Relaxed structures: P-3m1 ZrSe2(0001) on P-3m1 Ba5Nb4O15(0001)

7 cells of ZrSe2(0001) on 3 of Ba5Nb4O15(0001), with [5-4-10] along [1-100]; the film is strained by −0.2% and −0.2% in the plane and +0.8% along its normal. The learned potential PET-MAD placed the film on the substrate, for up to three pairs of terminations. DFT then relaxed up to 6 Å on each side of the interface, with the rest of the substrate held and the rest of the film rigid, and the same atoms of each slab alone.

The interface (30 Ba, 24 Nb, 90 O, 56 Se and 28 Zr atoms), relaxed in r2SCAN+rVV10:
228
Lattice="0 10.0268 0 -8.6835 -5.0134 0 0 0 60.48" pbc="T T F"
Ba -8.682 -1.667 7.081
Ba -2.893 -1.667 7.081
Ba -5.788 3.347 7.081
O -7.272 -4.188 7.336
O -5.784 -1.636 7.341
O -7.212 0.81 7.34
O -4.378 0.825 7.336
O -1.423 0.81 7.34
O -8.678 3.378 7.341
O -2.889 3.378 7.341
O -4.318 5.823 7.34
O -1.483 5.839 7.336
Nb -5.789 0.001 8.154
Nb -0.001 0.001 8.154
Nb -2.895 5.015 8.154
Ba -5.79 -3.342 9.396
Ba -2.895 1.672 9.396
Ba -0.001 6.685 9.396
O -4.302 -0.856 9.648
O -5.79 1.716 9.649
O -0.002 1.716 9.649
O -7.197 4.158 9.648
O -1.408 4.158 9.648
O -2.896 6.729 9.649
O -7.273 -0.859 9.65
O -4.378 4.155 9.65
O -1.484 9.168 9.65
Nb -2.894 -1.67 10.695
Nb -5.789 3.344 10.695
Nb 0 3.344 10.695
O -7.236 -2.507 11.926
O -4.342 -2.507 11.926
Ba -5.789 0 11.926
O -2.894 0 11.926
Ba 0 0 11.926
O -7.236 2.507 11.926
O -4.342 2.507 11.926
O -1.447 2.507 11.926
O -5.789 5.013 11.926
Ba -2.894 5.013 11.926
O 0 5.013 11.926
O -1.447 7.52 11.926
Nb -5.789 -3.342 13.164
Nb -2.894 1.671 13.164
Nb 0 6.685 13.164
O -7.215 -4.165 14.188
O -5.789 -1.696 14.188
O -7.258 0.848 14.188
O -4.32 0.848 14.188
O -1.469 0.848 14.188
O -2.894 3.317 14.188
O -4.363 5.861 14.188
O -1.426 5.861 14.188
O 0 8.331 14.188
Ba -2.894 -1.671 14.383
Ba -5.789 3.342 14.383
Ba 0 3.342 14.383
Nb -5.789 0 15.66
Nb 0 0 15.66
Nb -2.894 5.013 15.66
O -7.215 -0.823 16.487
O -4.363 -0.823 16.487
O -1.426 -0.823 16.487
O -5.789 1.647 16.487
O 0 1.647 16.487
O -7.258 4.19 16.487
O -4.321 4.19 16.487
O -1.468 4.19 16.487
O -2.894 6.66 16.487
Ba -5.789 -3.342 16.965
Ba -2.894 1.671 16.965
Ba 0 6.685 16.965
Ba -2.894 -1.671 18.641
Ba -5.789 3.342 18.641
Ba 0 3.342 18.641
O -7.258 -4.19 19.118
O -5.789 -1.647 19.118
O -7.215 0.823 19.118
O -4.363 0.823 19.118
O -1.426 0.823 19.118
O -2.894 3.367 19.118
O -4.321 5.837 19.118
O -1.468 5.837 19.118
O 0 8.38 19.118
Nb -5.789 0 19.946
Nb 0 0 19.946
Nb -2.894 5.013 19.946
Ba -5.789 -3.342 21.223
Ba -2.894 1.671 21.223
Ba 0 6.685 21.223
O -7.258 -0.848 21.417
O -4.32 -0.848 21.417
O -1.469 -0.848 21.417
O -5.789 1.696 21.417
O 0 1.696 21.417
O -7.215 4.165 21.417
O -4.363 4.165 21.417
O -1.426 4.165 21.417
O -2.894 6.709 21.417
Nb -2.894 -1.671 22.441
Nb -5.789 3.342 22.441
Nb 0 3.342 22.441
O -7.236 -2.507 23.679
O -4.342 -2.507 23.679
Ba -5.789 0 23.679
O -2.894 0 23.679
Ba 0 0 23.679
O -7.236 2.507 23.679
O -4.342 2.507 23.679
O -1.447 2.507 23.679
O -5.789 5.013 23.679
Ba -2.894 5.013 23.679
O 0 5.013 23.679
O -1.447 7.52 23.679
Nb -5.788 -3.341 24.901
Nb -2.894 1.67 24.906
Nb -0.001 6.685 24.906
O -7.245 0.896 25.946
O -2.933 3.304 25.948
O -7.181 5.832 25.947
O -5.837 -1.71 25.962
O -4.279 0.819 25.963
O -1.455 0.893 25.961
O -1.389 5.821 25.962
O -4.356 5.915 25.959
O -0.054 8.311 25.96
Ba -8.682 -1.671 26.201
Ba -2.896 -1.67 26.22
Ba -5.79 3.342 26.187
Nb -5.806 -0.005 27.448
Nb -0.01 0.021 27.445
Nb -2.868 5 27.445
O -7.345 4.073 28.243
O -4.375 4.318 28.245
O -8.493 -3.377 28.269
O -4.474 -0.947 28.286
O -1.485 -0.663 28.294
O -7.308 -0.646 28.263
O -5.651 1.634 28.263
O -1.575 4.025 28.286
O -2.723 6.627 28.282
Ba -8.662 1.718 28.533
Ba -2.949 1.674 28.539
Ba -5.76 6.641 28.475
Se -5.137 0.882 31.621
Se -7.607 3.787 31.618
Se -3.866 4.49 31.607
Se -2.641 8.063 31.6
Se -6.381 -2.654 31.697
Se -1.366 1.615 31.651
Se -0.149 5.176 31.658
Zr -8.01 -4.131 33.246
Zr -3.058 0.177 33.18
Zr -5.527 3.051 33.159
Zr -1.826 3.766 33.208
Zr -4.27 6.628 33.195
Zr -0.578 7.357 33.183
Zr -6.768 -0.508 33.263
Se -8.437 -1.962 34.788
Se -4.686 -1.253 34.781
Se -0.999 -0.54 34.778
Se -7.184 1.648 34.773
Se -3.475 2.327 34.757
Se -5.927 5.185 34.767
Se -2.216 5.92 34.773
Se -6.359 -2.68 37.825
Se -5.119 0.901 37.825
Se -1.397 1.617 37.825
Se -7.599 3.766 37.825
Se -3.878 4.482 37.825
Se -0.157 5.198 37.825
Se -2.637 8.063 37.825
Zr -8.012 -4.112 39.396
Zr -6.772 -0.531 39.396
Zr -3.05 0.186 39.396
Zr -5.531 3.05 39.396
Zr -1.81 3.767 39.396
Zr -4.291 6.631 39.396
Zr -0.569 7.348 39.396
Se -8.426 -1.963 40.968
Se -4.704 -1.247 40.968
Se -0.983 -0.531 40.968
Se -7.185 1.618 40.968
Se -3.464 2.334 40.968
Se -5.945 5.199 40.968
Se -2.223 5.915 40.968
Se -6.359 -2.68 44.065
Se -5.119 0.901 44.065
Se -1.397 1.617 44.065
Se -7.599 3.766 44.065
Se -3.878 4.482 44.065
Se -0.157 5.198 44.065
Se -2.637 8.063 44.065
Zr -8.012 -4.112 45.636
Zr -6.772 -0.531 45.636
Zr -3.05 0.186 45.636
Zr -5.531 3.05 45.636
Zr -1.81 3.767 45.636
Zr -4.291 6.631 45.636
Zr -0.569 7.348 45.636
Se -8.426 -1.963 47.208
Se -4.704 -1.247 47.208
Se -0.983 -0.531 47.208
Se -7.185 1.618 47.208
Se -3.464 2.334 47.208
Se -5.945 5.199 47.208
Se -2.223 5.915 47.208
Se -6.36 -2.675 50.244
Se -5.12 0.906 50.244
Se -1.398 1.622 50.244
Se -7.601 3.77 50.244
Se -3.879 4.487 50.244
Se -0.158 5.203 50.244
Se -2.639 8.068 50.244
Zr -8.003 -4.108 51.804
Zr -6.762 -0.527 51.804
Zr -3.041 0.189 51.804
Zr -5.522 3.054 51.804
Zr -1.8 3.77 51.804
Zr -4.281 6.635 51.804
Zr -0.56 7.351 51.804
Se -8.426 -1.962 53.368
Se -4.705 -1.246 53.368
Se -0.983 -0.53 53.368
Se -7.185 1.619 53.368
Se -3.464 2.335 53.368
Se -5.945 5.2 53.368
Se -2.224 5.916 53.368

The strained slab of P-3m1 ZrSe2(0001) alone (56 Se and 28 Zr atoms), relaxed in r2SCAN+rVV10:
84
Lattice="0 10.0268 0 -8.6835 -5.0134 0 0 0 35.84" pbc="T T F"
Se -6.362 -2.682 7.079
Se -5.121 0.903 7.078
Se -1.399 1.617 7.08
Se -7.603 3.766 7.08
Se -3.88 4.482 7.079
Se -0.16 5.199 7.079
Se -2.641 8.063 7.08
Zr -8.017 -4.119 8.649
Zr -6.773 -0.541 8.639
Zr -3.054 0.176 8.644
Zr -5.536 3.043 8.646
Zr -1.813 3.757 8.646
Zr -4.293 6.622 8.646
Zr -0.571 7.338 8.647
Se -8.429 -1.961 10.207
Se -4.71 -1.245 10.206
Se -0.989 -0.53 10.207
Se -7.19 1.617 10.206
Se -3.469 2.335 10.207
Se -5.949 5.2 10.207
Se -2.228 5.916 10.207
Se -6.36 -2.681 13.219
Se -5.12 0.9 13.219
Se -1.398 1.616 13.219
Se -7.601 3.765 13.219
Se -3.879 4.481 13.219
Se -0.158 5.197 13.219
Se -2.639 8.062 13.219
Zr -8.014 -4.113 14.79
Zr -6.773 -0.532 14.79
Zr -3.051 0.185 14.79
Zr -5.532 3.049 14.79
Zr -1.811 3.766 14.79
Zr -4.292 6.63 14.79
Zr -0.57 7.347 14.79
Se -8.427 -1.965 16.362
Se -4.705 -1.248 16.362
Se -0.984 -0.532 16.362
Se -7.186 1.617 16.362
Se -3.465 2.333 16.362
Se -5.946 5.198 16.362
Se -2.224 5.914 16.362
Se -6.36 -2.681 19.459
Se -5.12 0.9 19.459
Se -1.398 1.616 19.459
Se -7.601 3.765 19.459
Se -3.879 4.481 19.459
Se -0.158 5.197 19.459
Se -2.639 8.062 19.459
Zr -8.014 -4.113 21.03
Zr -6.773 -0.532 21.03
Zr -3.051 0.185 21.03
Zr -5.532 3.049 21.03
Zr -1.811 3.766 21.03
Zr -4.292 6.63 21.03
Zr -0.57 7.347 21.03
Se -8.427 -1.965 22.602
Se -4.705 -1.248 22.602
Se -0.984 -0.532 22.602
Se -7.186 1.617 22.602
Se -3.465 2.333 22.602
Se -5.946 5.198 22.602
Se -2.224 5.914 22.602
Se -6.361 -2.677 25.638
Se -5.121 0.904 25.638
Se -1.399 1.621 25.638
Se -7.602 3.769 25.638
Se -3.88 4.486 25.638
Se -0.159 5.202 25.638
Se -2.64 8.067 25.638
Zr -8.004 -4.109 27.198
Zr -6.763 -0.528 27.198
Zr -3.042 0.188 27.198
Zr -5.523 3.053 27.198
Zr -1.801 3.769 27.198
Zr -4.282 6.634 27.198
Zr -0.561 7.35 27.198
Se -8.427 -1.963 28.762
Se -4.706 -1.247 28.762
Se -0.984 -0.531 28.762
Se -7.187 1.618 28.762
Se -3.465 2.334 28.762
Se -5.946 5.199 28.762
Se -2.225 5.915 28.762
